Relaxed structures from a DFT study of N on O's site in amorphous In-Ga-Zn oxide (In:Ga:Zn = 2:1:3)

They can include metastable forms and reference structures, such as a clean host or a free molecule. Learned potentials proposed many of the starting structures, and made any amorphous part.

A periodic cell (Ga12In24O90Zn36), relaxed in r2SCAN:
162
Lattice="12.6884 0 0 0 12.6884 0 0 0 12.6884" pbc="T T T"
O 4.412 5.745 0.049
Zn 9.03 10.282 0.009
O 1.538 1.794 0.409
O 2.109 9.303 0.505
O 7.104 12.465 0.519
In 5.799 1.574 0.643
Ga 1.193 3.634 0.632
O 12.403 12.13 0.586
O 4.391 12.47 0.584
O 12.049 3.794 0.759
O 5.585 9.243 0.8
O 12.028 9.519 0.9
Zn 8.26 3.772 0.985
Zn 10.995 5.427 1
O 8.863 8.487 0.96
In 0.652 7.92 1.301
Zn 3.801 8.718 1.363
O 9.617 11.479 1.378
In 8.831 0.75 1.452
Zn 3.131 0.985 1.482
O 4.278 2.498 1.664
Ga 3.532 5.547 1.672
O 6.724 6.513 1.72
O 10.849 1.446 1.754
Ga 11.357 11.008 1.799
In 5.761 11.175 1.785
O 7.298 2.267 1.944
Zn 7.13 8.463 1.865
In 0.29 0.847 2.028
O 2.178 4.359 1.982
O 2.722 7.183 2.019
O 9.61 4.38 2.14
O 11.71 6.796 2.104
Zn 10.303 8.252 2.213
O 2.163 0.064 2.907
O 4.188 9.878 2.925
In 11.021 3.107 3.003
O 7.186 10.076 2.979
O 4.586 5.163 3.174
Zn 2.759 10.979 3.163
O 0.297 2.498 3.348
O 10.626 9.893 3.265
O 12.197 11.983 3.345
Zn 4.295 3.202 3.418
Ga 6.227 5.955 3.418
O 5.383 12.559 3.356
Zn 6.67 1.347 3.535
O 8.375 0.386 3.622
O 0.598 8.359 3.594
Zn 1.439 4.03 3.746
Zn 9.191 5.379 3.72
In 8.878 11.019 3.838
O 9.705 7.246 3.927
Zn 2.251 7.279 3.981
O 7.452 4.953 4.341
In 11.873 6.766 4.317
O 10.989 4.776 4.409
Zn 5.13 8.953 4.389
In 12.513 10.128 4.387
O 1.133 5.762 4.489
O 6.41 7.507 4.451
O 5.618 2.476 4.702
Zn 2.106 0.038 4.949
Zn 11.618 0.537 4.868
O 2.706 2.942 4.86
O 1.843 10.718 4.947
O 10.557 2.223 4.991
O 3.632 7.783 5.188
In 8.307 7.908 5.3
In 5.343 12.048 5.339
O 10.117 12.15 5.448
Zn 8.916 1.035 5.505
Zn 6.906 3.69 5.629
O 8.439 9.916 5.655
O 0.587 0.776 5.947
Ga 11.12 3.747 5.938
O 4.905 10.149 5.921
O 11.456 9.417 5.995
O 3.659 0.369 6.092
Ga 1.369 2.458 6.145
In 4.284 2.505 6.342
O 11.908 6.593 6.427
Zn 0.935 5.726 6.473
In 2.913 9.625 6.477
O 7.005 12.37 6.514
O 7.97 2.382 6.608
O 0.17 3.738 6.57
Zn 10.136 10.638 6.643
O 5.254 4.399 6.717
In 4.343 6.554 6.723
O 8.72 7.035 7.088
O 1.369 8.258 7.124
Zn 7.523 10.667 7.276
O 2.574 5.66 7.434
O 10.343 4.309 7.49
Ga 12.448 9.055 7.49
O 2.554 2.42 7.567
Zn 12.537 0.019 7.76
Zn 6.907 1.093 7.849
In 10.588 6.458 8.033
O 3.826 8.277 7.974
O 0.209 10.801 7.95
Zn 8.745 3.425 8.078
O 11.099 1.221 8.17
O 5.08 1.644 8.173
O 5.758 6.413 8.309
O 3.109 10.957 8.278
O 9.267 11.101 8.279
In 3.27 0.407 8.359
O 6.816 9.332 8.463
Ga 5.639 4.614 8.567
Zn 2.381 4.135 8.671
Ga 2.232 7.627 8.712
In 7.487 7.391 8.755
O 11.504 8.218 8.808
In 4.864 9.9 9.023
O 1.26 0.188 9.136
Zn 9.727 0.254 9.111
O 7.155 3.843 9.129
In 11.689 3.012 9.151
O 7.941 0.968 9.468
Ga 1.323 10.953 9.526
O 0.982 3.26 9.675
O 4.217 4.169 9.703
O 9.151 6.616 9.725
O 11.813 5.271 9.777
O 9.71 3.289 9.895
O 2.107 6.261 9.946
O 1.489 8.961 9.867
Zn 9.237 10.267 9.976
Zn 4.83 2.319 10.067
O 5.382 11.7 10.062
O 3.356 1.171 10.483
Zn 10.038 5.032 10.612
O 4.483 8.766 10.714
In 1.343 1.543 10.837
In 12.089 8.755 10.769
O 12.481 10.82 10.79
In 7.872 2.793 10.851
Ga 0.565 5.711 10.872
O 9.572 12.061 10.95
In 7.202 12.285 10.996
O 11.936 1.524 11.092
Zn 3.425 5.327 11.132
O 10.078 9.099 11.24
O 2.36 11.205 11.175
O 6.14 1.649 11.311
O 7.622 10.194 11.315
Zn 2.809 9.228 11.367
Zn 4.013 12.173 11.38
O 6.907 7.155 11.484
Zn 11.403 12.325 11.464
Zn 6.119 8.996 11.64
In 8.963 7.436 11.799
O 1.706 4.679 11.927
O 0.034 7.139 11.969
O 6.972 4.219 12.332
O 9.684 5.607 12.355
O 9.061 2.237 12.525
Zn 0.915 10.79 12.545
Zn 10.995 2.352 12.565
Ga 6.282 5.872 12.676

A periodic cell (Ga12In24NO89Zn36, charge +1), relaxed in r2SCAN:
162
Lattice="12.6884 0 0 0 12.6884 0 0 0 12.6884" pbc="T T T"
O 4.397 5.729 0.061
Ga 6.255 5.839 0.065
O 1.466 1.857 0.291
O 4.698 12.373 0.424
N 6.292 12.514 0.495
In 5.97 2.159 0.557
Ga 1.215 3.661 0.581
O 2.123 9.423 0.632
O 12.34 12.213 0.555
O 12.066 3.852 0.765
Zn 8.456 3.903 0.874
O 8.892 8.504 0.926
O 5.641 9.093 0.883
O 12.001 9.611 0.87
Zn 11.023 5.493 0.962
In 0.629 7.995 1.29
O 9.5 11.57 1.344
Zn 3.828 8.677 1.392
In 8.944 0.884 1.594
Ga 3.501 5.566 1.675
O 10.934 1.493 1.761
O 4.378 2.359 1.797
O 6.796 6.418 1.783
Ga 11.302 11.117 1.766
Zn 7.221 8.332 1.892
In 5.923 10.961 1.947
In 0.501 0.861 1.951
O 7.458 2.331 2.024
O 2.233 4.296 1.968
O 2.688 7.191 2.011
Zn 3.853 0.573 2.078
O 9.703 4.432 2.149
O 11.708 6.857 2.087
Zn 10.299 8.287 2.214
O 2.261 12.586 2.873
In 11.152 3.174 2.967
O 4.24 9.841 2.967
O 7.275 9.885 3.126
O 4.577 5.181 3.172
O 10.603 9.965 3.212
Zn 2.621 10.7 3.172
O 12.248 12.018 3.285
O 5.323 12.508 3.346
O 0.381 2.452 3.352
Zn 6.628 1.341 3.481
Zn 4.25 3.259 3.473
Ga 6.237 5.906 3.479
O 0.604 8.416 3.563
O 8.316 0.337 3.655
Zn 1.458 4.042 3.735
Zn 9.208 5.364 3.739
O 9.703 7.259 3.912
In 8.888 11.007 3.936
Zn 2.235 7.296 3.981
In 11.874 6.787 4.313
O 11.022 4.794 4.417
O 7.483 4.903 4.361
O 1.12 5.776 4.448
In 12.457 10.164 4.362
Zn 5.132 8.898 4.461
O 6.378 7.427 4.564
O 5.609 2.433 4.705
Zn 11.648 0.57 4.777
O 10.569 2.231 4.935
O 2.724 2.955 4.857
Zn 2.092 12.646 4.931
O 1.802 10.663 4.967
O 3.59 7.794 5.221
In 8.308 7.902 5.297
In 5.308 12.054 5.38
O 10.165 12.147 5.431
Zn 8.958 1.041 5.509
Zn 6.918 3.635 5.631
O 8.473 9.895 5.723
O 0.59 0.749 5.914
Ga 11.131 3.727 5.92
O 11.44 9.408 5.968
O 4.901 10.144 5.956
O 3.623 0.36 6.075
Ga 1.374 2.429 6.117
In 4.276 2.528 6.355
O 11.951 6.633 6.426
O 0.179 3.714 6.538
Zn 0.949 5.711 6.456
In 2.904 9.613 6.505
O 7.006 12.352 6.49
O 7.997 2.351 6.624
O 5.305 4.383 6.715
In 4.317 6.537 6.741
Zn 10.169 10.656 6.682
O 8.765 7.01 7.069
O 1.383 8.254 7.189
O 2.614 5.5 7.312
Zn 7.512 10.664 7.288
O 10.369 4.311 7.471
Ga 12.434 9.029 7.459
O 2.535 2.382 7.559
Zn 12.508 0.006 7.723
Zn 6.908 1.073 7.835
O 0.168 10.783 7.943
Zn 8.75 3.473 8.039
In 10.625 6.441 8.034
O 3.831 8.269 8.016
O 5.082 1.632 8.135
O 11.06 1.192 8.159
In 3.247 0.392 8.334
O 5.769 6.428 8.298
O 3.068 10.939 8.293
O 9.256 11.109 8.284
O 6.842 9.339 8.517
Ga 5.663 4.628 8.561
Zn 2.358 4.115 8.651
In 7.516 7.383 8.698
Ga 2.226 7.746 8.809
O 11.513 8.208 8.804
In 4.86 9.887 9.038
O 1.222 0.192 9.115
Zn 9.704 0.22 9.131
In 11.693 2.97 9.147
O 7.187 3.872 9.136
O 7.901 0.89 9.481
Ga 1.277 10.982 9.528
O 0.973 3.277 9.696
O 4.214 4.216 9.679
O 9.143 6.61 9.73
O 11.795 5.287 9.783
O 9.717 3.286 9.861
O 2.081 6.273 9.877
Zn 4.787 2.36 9.991
O 1.487 9.03 9.963
Zn 9.087 10.261 9.963
O 5.31 11.741 9.957
O 3.332 1.202 10.412
Zn 10.03 5.024 10.597
In 1.316 1.53 10.835
In 7.925 2.685 10.76
O 4.444 8.822 10.777
In 12.034 8.802 10.756
O 12.432 10.859 10.777
Ga 0.549 5.765 10.854
O 11.875 1.542 11.03
O 9.493 12.024 11.007
In 7.04 12.272 11.042
Zn 3.416 5.368 11.1
O 6.098 1.755 11.239
O 10.011 9.095 11.194
O 2.297 11.303 11.228
O 7.544 10.19 11.345
Zn 3.967 12.243 11.295
Zn 11.339 12.359 11.426
Zn 2.809 9.367 11.467
O 6.888 7.086 11.553
Zn 6.101 8.931 11.689
In 8.944 7.409 11.788
O 1.707 4.804 11.946
O 12.682 7.191 11.96
O 9.601 5.529 12.368
O 9.07 2.231 12.514
O 6.859 4.108 12.493
Zn 11.059 2.353 12.574
Zn 9.071 10.306 12.629
Zn 0.835 10.834 12.554

A periodic cell (Ga12In24NO89Zn36, charge +1), relaxed in HSE06:
162
Lattice="12.6884 0 0 0 12.6884 0 0 0 12.6884" pbc="T T T"
O 4.404 5.725 0.067
Ga 6.261 5.833 0.065
O 1.465 1.859 0.298
O 4.682 12.369 0.42
N 6.228 12.505 0.49
In 5.978 2.154 0.555
Ga 1.217 3.66 0.593
O 2.11 9.363 0.581
O 12.38 12.201 0.58
O 12.073 3.852 0.786
Zn 8.461 3.889 0.862
O 8.907 8.5 0.912
O 5.648 9.097 0.898
O 11.991 9.603 0.937
Zn 11.012 5.489 0.956
In 0.629 7.986 1.286
O 9.533 11.595 1.32
Zn 3.818 8.689 1.383
In 8.962 0.887 1.597
Ga 3.512 5.571 1.68
O 10.94 1.491 1.776
O 4.414 2.342 1.816
O 6.816 6.408 1.769
Ga 11.313 11.136 1.789
Zn 7.238 8.333 1.891
In 5.937 10.956 1.949
In 0.519 0.857 1.961
O 7.465 2.3 2.004
O 2.255 4.29 1.964
O 2.692 7.187 2.018
Zn 3.866 0.561 2.079
O 9.705 4.416 2.142
O 11.721 6.853 2.073
Zn 10.339 8.327 2.189
O 2.271 12.595 2.893
In 11.161 3.176 2.964
O 4.238 9.836 2.957
O 7.326 9.927 3.083
O 4.598 5.187 3.164
O 10.595 9.996 3.233
Zn 2.653 10.723 3.232
O 0.382 2.451 3.338
O 12.267 12.018 3.305
O 5.327 12.483 3.362
Zn 6.617 1.327 3.467
Zn 4.266 3.27 3.477
Ga 6.256 5.916 3.462
O 0.597 8.409 3.569
O 8.325 0.35 3.652
Zn 1.472 4.034 3.726
Zn 9.211 5.37 3.722
O 9.719 7.265 3.89
In 8.892 11.035 3.948
Zn 2.237 7.289 3.983
In 11.879 6.774 4.285
O 11.027 4.794 4.394
O 7.484 4.919 4.368
O 1.12 5.769 4.44
In 12.457 10.15 4.357
O 6.434 7.477 4.467
Zn 5.108 8.872 4.461
O 5.607 2.425 4.71
Zn 11.652 0.581 4.78
O 10.583 2.253 4.934
O 2.726 2.962 4.871
O 1.793 10.659 4.989
Zn 2.071 12.648 4.952
O 3.607 7.748 5.234
In 8.334 7.933 5.253
In 5.286 12.045 5.391
O 10.158 12.178 5.438
Zn 8.973 1.083 5.488
Zn 6.896 3.643 5.627
O 8.469 9.911 5.71
O 0.585 0.769 5.932
Ga 11.131 3.755 5.916
O 4.86 10.14 5.921
O 11.453 9.453 5.981
O 3.615 0.359 6.082
Ga 1.376 2.443 6.127
In 4.275 2.503 6.354
Zn 0.926 5.704 6.436
O 11.929 6.64 6.389
O 0.181 3.731 6.512
In 2.904 9.612 6.523
O 6.954 12.335 6.514
O 7.983 2.353 6.621
O 5.265 4.369 6.726
Zn 10.159 10.681 6.674
In 4.286 6.523 6.778
O 8.755 7.06 7.035
O 1.375 8.275 7.17
Zn 7.512 10.657 7.294
O 10.331 4.356 7.435
O 2.559 5.571 7.385
Ga 12.439 9.057 7.463
O 2.54 2.389 7.558
Zn 12.524 0.031 7.748
Zn 6.901 1.069 7.841
Zn 8.752 3.47 8.033
In 10.6 6.462 7.983
O 3.816 8.261 8.025
O 0.15 10.798 7.979
O 5.067 1.621 8.137
O 11.066 1.202 8.204
In 3.244 0.391 8.345
O 5.783 6.407 8.27
O 3.081 10.944 8.284
O 9.246 11.101 8.286
O 6.806 9.331 8.504
Ga 5.661 4.614 8.563
Zn 2.358 4.106 8.661
In 7.506 7.398 8.652
Ga 2.202 7.706 8.775
O 11.523 8.188 8.779
O 1.236 0.186 9.139
Zn 9.693 0.208 9.144
O 7.173 3.84 9.133
In 4.844 9.882 9.052
In 11.686 2.945 9.223
O 7.885 0.871 9.502
Ga 1.27 10.975 9.543
O 0.971 3.248 9.694
O 4.214 4.214 9.683
O 9.123 6.633 9.69
O 11.803 5.265 9.791
O 9.706 3.296 9.855
O 2.076 6.294 9.921
O 1.469 9.012 9.919
Zn 4.787 2.351 9.995
Zn 9.101 10.282 9.984
O 5.3 11.728 9.966
O 3.329 1.195 10.417
Zn 10.018 5.057 10.556
In 12.027 8.78 10.722
In 1.328 1.534 10.849
In 7.931 2.668 10.756
O 4.459 8.833 10.785
O 12.438 10.823 10.807
Ga 0.542 5.768 10.866
O 9.527 12.024 11.005
O 11.894 1.536 11.059
Zn 3.407 5.364 11.113
In 7.003 12.268 11.054
O 6.105 1.764 11.248
O 10.016 9.073 11.181
O 2.296 11.264 11.217
Zn 3.946 12.224 11.293
Zn 2.78 9.313 11.416
O 7.55 10.214 11.352
Zn 11.363 12.342 11.454
O 6.895 7.088 11.566
Zn 6.11 8.933 11.706
In 8.938 7.41 11.778
O 1.691 4.79 11.947
O 12.676 7.204 11.951
O 9.611 5.545 12.341
O 9.078 2.225 12.506
O 6.857 4.104 12.498
Zn 11.068 2.353 12.597
Zn 9.081 10.3 12.634
Zn 0.842 10.803 12.563

A periodic cell (Ga12In24O90Zn36), relaxed in HSE06:
162
Lattice="12.6884 0 0 0 12.6884 0 0 0 12.6884" pbc="T T T"
O 4.433 5.728 0.042
Zn 9.01 10.266 0.039
O 1.554 1.788 0.429
O 2.103 9.276 0.501
O 7.114 12.465 0.513
In 5.805 1.546 0.632
Ga 1.207 3.627 0.649
O 12.429 12.133 0.607
O 4.41 12.447 0.598
O 12.067 3.794 0.795
O 5.598 9.228 0.829
Zn 8.257 3.753 0.973
Zn 10.982 5.425 0.982
O 8.87 8.472 0.95
O 12.03 9.524 0.966
In 0.652 7.917 1.295
O 9.651 11.512 1.335
In 8.831 0.754 1.446
Zn 3.799 8.722 1.365
Zn 3.154 0.954 1.517
O 4.309 2.454 1.682
Ga 3.544 5.548 1.657
O 6.775 6.466 1.67
O 10.851 1.444 1.78
Ga 11.361 11.034 1.819
In 5.776 11.165 1.794
O 7.292 2.253 1.925
Zn 7.146 8.445 1.899
In 0.303 0.844 2.046
O 2.221 4.331 1.988
O 2.721 7.17 2.015
O 9.611 4.373 2.128
O 11.724 6.796 2.082
Zn 10.336 8.288 2.19
O 2.162 0.047 2.924
O 4.181 9.87 2.926
O 7.26 10.138 2.908
In 11.033 3.118 2.998
O 4.612 5.174 3.146
Zn 2.751 10.956 3.205
O 0.296 2.49 3.345
O 10.609 9.929 3.279
Zn 4.304 3.223 3.409
Ga 6.254 5.958 3.365
O 12.21 11.983 3.364
O 5.394 12.527 3.381
Zn 6.646 1.339 3.52
O 8.38 0.417 3.614
O 0.601 8.358 3.593
Zn 1.448 4.023 3.742
Zn 9.197 5.384 3.707
In 8.879 11.066 3.846
O 9.723 7.255 3.902
Zn 2.257 7.261 3.98
O 6.486 7.603 4.23
In 11.885 6.753 4.275
O 11.003 4.781 4.377
O 7.45 5.001 4.365
Zn 5.079 8.912 4.397
In 12.506 10.114 4.379
O 1.132 5.754 4.485
O 5.606 2.48 4.702
Zn 11.617 0.559 4.869
O 2.691 2.94 4.877
Zn 2.081 0.03 4.968
O 10.566 2.257 4.99
O 1.83 10.703 4.972
O 3.656 7.708 5.207
In 8.312 7.965 5.216
In 5.317 12.03 5.356
Zn 8.931 1.094 5.476
O 10.105 12.192 5.452
Zn 6.878 3.705 5.62
O 8.427 9.952 5.633
Ga 11.1 3.79 5.938
O 4.859 10.133 5.895
O 0.575 0.789 5.965
O 11.469 9.474 6.01
O 3.644 0.36 6.097
Ga 1.347 2.473 6.156
In 4.267 2.485 6.334
O 11.895 6.638 6.376
Zn 0.897 5.716 6.465
In 2.909 9.627 6.511
O 6.939 12.348 6.548
O 7.95 2.385 6.596
O 0.147 3.754 6.559
Zn 10.118 10.668 6.627
O 5.209 4.385 6.729
In 4.285 6.518 6.782
O 8.665 7.155 7.033
O 1.372 8.279 7.128
Zn 7.52 10.661 7.285
O 10.209 4.452 7.369
O 2.511 5.67 7.485
Ga 12.454 9.074 7.491
O 2.543 2.412 7.562
Zn 12.558 0.037 7.784
Zn 6.897 1.102 7.846
In 10.509 6.523 7.914
O 3.811 8.265 7.999
O 0.197 10.808 7.993
Zn 8.751 3.436 8.058
O 11.121 1.233 8.233
O 5.057 1.636 8.166
O 5.762 6.384 8.292
O 3.127 10.963 8.285
O 9.26 11.088 8.281
In 3.263 0.407 8.367
O 6.776 9.336 8.466
Ga 5.637 4.589 8.567
Zn 2.377 4.101 8.691
In 7.456 7.411 8.719
Ga 2.21 7.613 8.717
O 11.524 8.177 8.78
Zn 9.711 0.242 9.101
O 7.141 3.801 9.117
In 4.85 9.902 9.053
O 1.274 0.178 9.168
In 11.721 2.928 9.337
O 7.93 0.957 9.473
Ga 1.311 10.95 9.554
O 1.032 3.187 9.725
O 4.218 4.158 9.707
O 9.136 6.647 9.654
O 11.86 5.174 9.82
O 9.708 3.305 9.86
O 1.472 8.961 9.857
O 2.106 6.285 9.989
Zn 9.237 10.281 9.998
Zn 4.841 2.301 10.068
O 5.399 11.68 10.093
O 3.378 1.14 10.49
Zn 10.041 5.082 10.528
In 12.076 8.735 10.733
O 4.483 8.79 10.742
In 7.89 2.785 10.84
O 12.476 10.792 10.822
In 1.385 1.496 10.889
Ga 0.57 5.713 10.902
O 9.583 12.069 10.938
In 7.208 12.285 11.002
O 11.966 1.516 11.144
Zn 3.424 5.316 11.135
O 10.083 9.076 11.224
O 2.35 11.196 11.19
O 6.158 1.656 11.318
O 7.629 10.202 11.324
Zn 2.782 9.207 11.355
Zn 4.02 12.143 11.393
O 6.916 7.159 11.46
Zn 11.399 12.304 11.497
Zn 6.125 8.994 11.667
In 8.957 7.437 11.783
O 1.709 4.694 11.961
O 0.037 7.163 11.961
O 7.016 4.228 12.285
O 9.724 5.633 12.295
O 9.076 2.227 12.515
Zn 11.008 2.349 12.616
Ga 6.3 5.861 12.642
Zn 0.905 10.762 12.563

A periodic cell (Ga12In24NO89Zn36, net moment 1 μB), relaxed in r2SCAN:
162
Lattice="12.6884 0 0 0 12.6884 0 0 0 12.6884" pbc="T T T"
O 4.361 5.74 0.095
Ga 6.228 5.851 0.078
O 1.441 1.848 0.338
In 5.703 2.149 0.525
O 2.085 9.322 0.501
N 7.25 12.249 0.453
Ga 1.167 3.65 0.634
O 12.445 12.102 0.586
O 4.606 12.64 0.582
O 12.014 3.824 0.775
O 5.585 9.21 0.783
Zn 8.309 3.809 0.925
O 8.851 8.505 0.948
Zn 10.94 5.443 0.988
O 11.927 9.46 0.978
In 0.64 7.921 1.299
In 8.813 0.76 1.409
Zn 3.799 8.731 1.354
O 9.623 11.459 1.388
O 10.854 1.414 1.72
Ga 3.473 5.583 1.715
In 5.83 11.169 1.729
O 4.2 2.532 1.831
O 6.706 6.519 1.783
Ga 11.371 11.031 1.811
O 7.27 2.264 1.889
Zn 7.138 8.463 1.853
In 0.438 0.841 1.977
O 2.11 4.414 1.997
O 2.694 7.23 2.03
Zn 3.707 0.711 2.133
O 9.601 4.368 2.149
O 11.712 6.78 2.091
Zn 10.361 8.31 2.148
O 4.201 9.903 2.892
In 11.043 3.087 2.955
O 2.196 12.653 2.993
O 7.112 10.021 3.067
O 4.542 5.241 3.227
O 0.312 2.453 3.343
O 10.594 9.917 3.301
Zn 2.661 10.797 3.27
O 12.245 11.988 3.324
O 5.281 12.596 3.313
Zn 6.627 1.374 3.466
Ga 6.215 5.976 3.482
O 8.314 0.391 3.611
Zn 4.251 3.325 3.551
O 0.585 8.381 3.594
Zn 9.188 5.373 3.721
Zn 1.396 4.023 3.757
In 8.848 11.032 3.82
O 9.702 7.246 3.888
Zn 2.236 7.306 4.001
O 7.445 4.921 4.333
In 11.864 6.759 4.297
O 11.008 4.765 4.374
Zn 5.2 9.004 4.354
In 12.449 10.125 4.403
O 1.133 5.773 4.483
O 6.381 7.472 4.593
O 5.606 2.452 4.723
Zn 11.636 0.557 4.816
O 2.698 2.984 4.899
O 10.558 2.229 4.963
O 1.778 10.679 5.018
Zn 2.067 12.669 5.019
O 3.637 7.829 5.174
In 8.341 7.931 5.276
In 5.318 12.1 5.327
O 10.128 12.163 5.405
Zn 8.921 1.047 5.467
Zn 6.906 3.669 5.632
O 8.435 9.935 5.645
Ga 11.125 3.752 5.912
O 4.885 10.195 5.874
O 0.572 0.786 5.972
O 11.435 9.41 6.028
O 3.634 0.381 6.114
Ga 1.371 2.459 6.178
In 4.281 2.512 6.38
O 11.913 6.586 6.412
Zn 0.95 5.74 6.463
In 2.931 9.603 6.485
O 7.001 12.383 6.476
O 7.979 2.374 6.611
O 0.17 3.748 6.562
Zn 10.123 10.663 6.616
O 5.268 4.398 6.724
In 4.387 6.58 6.683
O 8.771 7.066 7.067
O 1.368 8.255 7.129
Zn 7.501 10.68 7.248
O 2.604 5.689 7.412
O 10.337 4.325 7.456
Ga 12.455 9.064 7.503
O 2.556 2.434 7.602
Zn 12.543 0.016 7.781
Zn 6.928 1.084 7.834
Zn 8.735 3.469 8.047
In 10.611 6.456 8.033
O 3.841 8.271 7.971
O 0.21 10.802 7.981
O 11.085 1.201 8.165
O 5.097 1.623 8.169
O 5.801 6.429 8.274
O 3.101 10.952 8.28
O 9.257 11.074 8.264
In 3.277 0.402 8.393
O 6.771 9.343 8.402
Ga 5.655 4.645 8.574
Zn 2.375 4.177 8.678
In 7.516 7.44 8.692
Ga 2.244 7.604 8.695
O 11.527 8.207 8.82
Zn 9.747 0.195 9.112
O 7.142 3.808 9.142
In 4.846 9.892 9.052
O 1.266 0.191 9.166
In 11.675 2.988 9.152
O 7.939 0.877 9.47
Ga 1.367 10.948 9.528
O 0.962 3.29 9.672
O 4.225 4.209 9.706
O 9.129 6.63 9.72
O 9.694 3.294 9.849
O 11.769 5.268 9.794
O 2.081 6.229 9.918
O 1.527 8.949 9.869
Zn 9.294 10.2 9.94
Zn 4.835 2.351 10.021
O 5.341 11.695 10.066
O 3.36 1.216 10.475
Zn 9.992 5.03 10.611
O 4.488 8.696 10.709
In 7.913 2.663 10.785
In 12.132 8.745 10.774
O 12.549 10.804 10.819
In 1.339 1.585 10.857
Ga 0.543 5.691 10.866
O 9.623 11.979 10.939
O 11.903 1.517 11.047
In 7.175 12.18 10.978
Zn 3.406 5.347 11.144
O 10.125 9.063 11.245
O 7.66 10.046 11.214
O 2.45 11.207 11.175
O 6.125 1.657 11.284
Zn 2.837 9.222 11.374
Zn 4.037 12.286 11.454
Zn 11.441 12.308 11.453
O 6.886 7.064 11.552
Zn 6.126 8.918 11.635
In 8.935 7.442 11.793
O 1.695 4.694 11.93
O 0.036 7.124 11.972
O 9.564 5.557 12.367
O 9.082 2.297 12.491
O 6.752 4.101 12.491
Zn 1.007 10.851 12.528
Zn 11.038 2.331 12.57
Zn 9.056 10.299 12.647

A periodic cell (Ga12In24NO89Zn36, net moment 1 μB), relaxed in HSE06:
162
Lattice="12.6884 0 0 0 12.6884 0 0 0 12.6884" pbc="T T T"
O 4.391 5.715 0.1
Ga 6.236 5.97 0.067
O 1.485 1.845 0.358
In 5.839 2.575 0.545
O 2.085 9.26 0.471
N 7.181 12.335 0.493
Ga 1.206 3.642 0.646
O 12.475 12.145 0.6
O 4.256 12.026 0.682
O 12.061 3.827 0.785
Zn 8.482 3.948 0.785
O 5.618 9.109 0.837
Zn 11.013 5.468 0.949
O 8.9 8.467 0.928
O 11.99 9.531 0.996
In 0.64 7.938 1.291
O 9.648 11.517 1.325
In 8.787 0.806 1.404
Zn 3.784 8.75 1.355
O 10.817 1.437 1.739
Ga 3.481 5.589 1.713
In 5.83 11.096 1.74
O 4.294 2.43 1.8
O 6.791 6.493 1.766
Ga 11.374 11.092 1.814
O 7.346 2.376 1.918
Zn 7.198 8.442 1.891
Zn 3.78 0.615 1.996
In 0.502 0.839 2.003
O 2.209 4.323 2.02
O 2.679 7.204 2.04
O 9.67 4.432 2.135
O 11.728 6.817 2.073
Zn 10.378 8.345 2.17
O 4.186 9.817 2.949
O 2.242 0.018 3.022
In 11.043 3.102 2.955
O 7.227 10.069 2.983
O 4.604 5.195 3.163
O 0.297 2.453 3.331
O 10.602 9.974 3.286
Zn 2.734 10.869 3.258
O 12.269 12.01 3.33
O 5.305 12.552 3.321
Zn 6.584 1.378 3.399
Ga 6.254 5.955 3.448
Zn 4.189 3.293 3.515
O 8.303 0.429 3.596
O 0.583 8.379 3.601
Zn 9.209 5.386 3.724
Zn 1.38 4.021 3.756
In 8.863 11.092 3.813
O 9.723 7.267 3.893
Zn 2.234 7.3 4.008
O 11.045 4.781 4.349
In 11.879 6.766 4.271
O 7.469 4.95 4.369
O 6.444 7.525 4.43
Zn 5.104 8.907 4.41
In 12.48 10.137 4.377
O 1.129 5.764 4.486
O 5.565 2.454 4.7
Zn 11.635 0.59 4.806
O 2.67 2.983 4.915
O 10.557 2.272 4.962
O 1.803 10.677 5.009
Zn 2.063 12.675 5.034
O 3.639 7.723 5.23
In 8.334 7.998 5.213
In 5.296 12.058 5.321
Zn 8.921 1.103 5.421
O 10.117 12.212 5.393
Zn 6.867 3.658 5.603
O 8.428 9.983 5.616
Ga 11.098 3.802 5.911
O 4.848 10.163 5.877
O 0.562 0.8 5.978
O 11.456 9.479 6.009
O 3.639 0.366 6.127
Ga 1.341 2.476 6.197
In 4.261 2.477 6.37
O 11.903 6.647 6.373
Zn 0.903 5.723 6.463
In 2.919 9.6 6.512
O 6.921 12.343 6.513
O 7.94 2.356 6.598
O 0.127 3.752 6.589
Zn 10.111 10.699 6.588
O 5.221 4.365 6.749
In 4.31 6.516 6.777
O 8.699 7.218 7.043
O 1.367 8.266 7.125
O 10.15 4.507 7.285
Zn 7.498 10.657 7.256
O 2.525 5.667 7.476
Ga 12.449 9.068 7.479
O 2.541 2.417 7.596
Zn 12.555 0.026 7.781
Zn 6.89 1.073 7.823
In 10.514 6.53 7.908
Zn 8.738 3.472 7.998
O 3.814 8.248 8.006
O 0.191 10.8 7.994
O 11.105 1.205 8.228
O 5.064 1.625 8.19
O 5.786 6.372 8.293
O 3.114 10.944 8.28
O 9.249 11.069 8.254
In 3.274 0.383 8.407
O 6.75 9.344 8.445
Ga 5.649 4.582 8.59
Zn 2.376 4.119 8.712
In 7.462 7.436 8.692
Ga 2.204 7.592 8.703
O 11.524 8.172 8.775
Zn 9.717 0.183 9.096
O 7.151 3.771 9.136
In 4.831 9.894 9.066
O 1.27 0.183 9.172
In 11.739 2.883 9.34
O 7.886 0.845 9.481
Ga 1.315 10.94 9.54
O 4.228 4.172 9.737
O 9.114 6.634 9.664
O 1.037 3.207 9.766
O 9.713 3.284 9.771
O 11.828 5.15 9.834
O 1.473 8.934 9.85
O 2.079 6.257 9.969
Zn 9.252 10.24 9.961
Zn 4.829 2.294 10.069
O 5.349 11.678 10.103
O 3.388 1.121 10.509
Zn 10.005 5.046 10.509
In 7.956 2.607 10.722
O 4.489 8.743 10.737
In 12.097 8.724 10.723
O 12.491 10.774 10.825
In 1.392 1.494 10.916
Ga 0.547 5.695 10.902
O 9.614 12.014 10.926
In 7.148 12.195 11.034
O 11.942 1.498 11.107
Zn 3.41 5.35 11.145
O 2.363 11.174 11.144
O 10.102 9.043 11.207
Zn 2.792 9.204 11.337
O 7.658 10.107 11.276
O 6.13 1.748 11.396
O 6.912 7.123 11.509
Zn 4.012 12.155 11.487
Zn 11.421 12.286 11.483
Zn 6.124 8.97 11.667
In 8.958 7.419 11.772
O 1.714 4.759 12.002
O 12.668 7.135 11.964
O 9.622 5.539 12.309
O 9.101 2.333 12.446
O 6.846 4.257 12.457
Zn 0.956 10.792 12.545
Zn 11.068 2.317 12.624
Zn 9.089 10.263 12.671
